Relaxed crystal structures

Li2SnSeS2 (Cmc21), relaxed in r2SCAN:
{"group": "Cmc2_1", "cell": {"a": 12.166, "b": 7.013, "c": 6.595}, "sites": [["Li", "8b", 0.1792, 0.1504, 0], ["Sn", "4a", 0, 0.3178, 0.4686], ["Se", "4a", 0, 0.3266, 0.8644], ["S", "8b", 0.1653, 0.1718, 0.3664]]}

LiHfNS (R-3m), relaxed in r2SCAN:
{"group": "R-3m", "cell": {"a": 3.663, "c": 29.122}, "sites": [["Li", "6c", 0, 0, 0.195], ["Hf", "6c", 0, 0, 0.3772], ["N", "6c", 0, 0, 0.304], ["S", "6c", 0, 0, 0.1084]]}

LiWS2 (P-1), relaxed in r2SCAN:
{"group": "P-1", "cell": {"a": 6.622, "b": 6.797, "c": 6.294, "alpha": 90.36, "beta": 89.7, "gamma": 119.6}, "sites": [["Li", "2i", 0.7704, 0.7889, 0.0111], ["Li", "2i", 0.7506, 0.2429, -0.0238], ["W", "2i", 0.7004, 0.709, 0.5007], ["W", "2i", 0.7503, 0.3087, 0.495], ["S", "2i", 0.4132, 0.5691, 0.7752], ["S", "2i", 0.9236, 0.6069, 0.7458], ["S", "2i", 0.4173, 0.0695, 0.718], ["S", "2i", 0.9131, 0.0922, 0.6965]]}

LiTaOS (R-3m), relaxed in r2SCAN:
{"group": "R-3m", "cell": {"a": 3.107, "c": 35.474}, "sites": [["Li", "3a", 0, 0, 0], ["Li", "3b", 0, 0, 0.5], ["Ta", "6c", 0, 0, 0.0945], ["S", "6c", 0, 0, 0.285], ["O", "6c", 0, 0, 0.2027]]}

Li8Ta8OS15 (P3m1), relaxed in r2SCAN:
{"group": "P3m1", "cell": {"a": 6.64, "c": 12.881}, "sites": [["Li", "1a", 0, 0, 0], ["Li", "3d", 0.5011, 0.4989, 0.0016], ["Li", "1a", 0, 0, 0.4956], ["Li", "3d", 0.4977, 0.5023, 0.4985], ["Ta", "1a", 0, 0, 0.2471], ["Ta", "3d", 0.5073, 0.4927, 0.2468], ["Ta", "1a", 0, 0, 0.7513], ["Ta", "3d", 0.5, 0.5, 0.7502], ["O", "1c", "2/3", "1/3", 0.1572], ["S", "3d", 0.1665, 0.8335, 0.124], ["S", "1c", "2/3", "1/3", 0.3756], ["S", "3d", 0.1689, 0.8311, 0.3675], ["S", "1b", "1/3", "2/3", 0.6278], ["S", "3d", 0.8339, 0.1661, 0.6278], ["S", "1b", "1/3", "2/3", 0.8728], ["S", "3d", 0.8321, 0.1679, 0.8734]]}

Li8Ta8OS15 (Cm), relaxed in r2SCAN:
{"group": "Cm", "cell": {"a": 11.496, "b": 6.643, "c": 12.881, "beta": 90.55}, "sites": [["Li", "2a", 0, 0, 0], ["Li", "2a", 0.545, 0, 0.0289], ["Li", "4b", 0.7587, 0.7368, 0.9964], ["Li", "2a", 0.0001, 0, 0.4978], ["Li", "2a", 0.4979, 0, 0.5002], ["Li", "4b", 0.7513, 0.7471, 0.5003], ["Ta", "2a", -0.0018, 0, 0.2481], ["Ta", "2a", 0.5036, 0, 0.2495], ["Ta", "4b", 0.744, 0.7609, 0.247], ["Ta", "2a", 0.0031, 0, 0.7526], ["Ta", "2a", 0.5033, 0, 0.7512], ["Ta", "4b", 0.7526, 0.7494, 0.7509], ["O", "2a", 0.6598, 0, 0.1562], ["S", "2a", 0.1642, 0, 0.1243], ["S", "4b", 0.9148, 0.2501, 0.1254], ["S", "2a", 0.6658, 0, 0.3758], ["S", "2a", 0.1684, 0, 0.3679], ["S", "4b", 0.9139, 0.2518, 0.3688], ["S", "2a", 0.3351, 0, 0.6284], ["S", "2a", 0.8355, 0, 0.6288], ["S", "4b", 0.5844, 0.2512, 0.6287], ["S", "2a", 0.3387, 0, 0.8727], ["S", "2a", 0.8357, 0, 0.874], ["S", "4b", 0.588, 0.2472, 0.875]]}

ScTa3S6 (P6322), relaxed in r2SCAN:
{"group": "P6_322", "cell": {"a": 5.769, "c": 13.014}, "sites": [["Sc", "2c", "1/3", "2/3", 0.25], ["Ta", "2a", 0, 0, 0], ["Ta", "4f", "1/3", "2/3", 0.9991], ["S", "12i", 0.3322, 0.001, 0.3792]]}

Li2Sc2CS2 (R-3m), relaxed in r2SCAN:
{"group": "R-3m", "cell": {"a": 3.587, "c": 27.848}, "sites": [["Li", "6c", 0, 0, 0.1376], ["Sc", "6c", 0, 0, 0.3765], ["C", "3a", 0, 0, 0], ["S", "6c", 0, 0, 0.2287]]}

LiTaS2 (P21/m), relaxed in r2SCAN:
{"group": "P2_1/m", "cell": {"a": 5.995, "b": 3.355, "c": 6.408, "beta": 89.96}, "sites": [["Li", "2e", 0.2709, 0.25, 0.0169], ["Ta", "2e", 0.1985, 0.25, 0.5027], ["S", "2e", 0.5799, 0.25, 0.7113], ["S", "2e", 0.9071, 0.25, 0.2284]]}
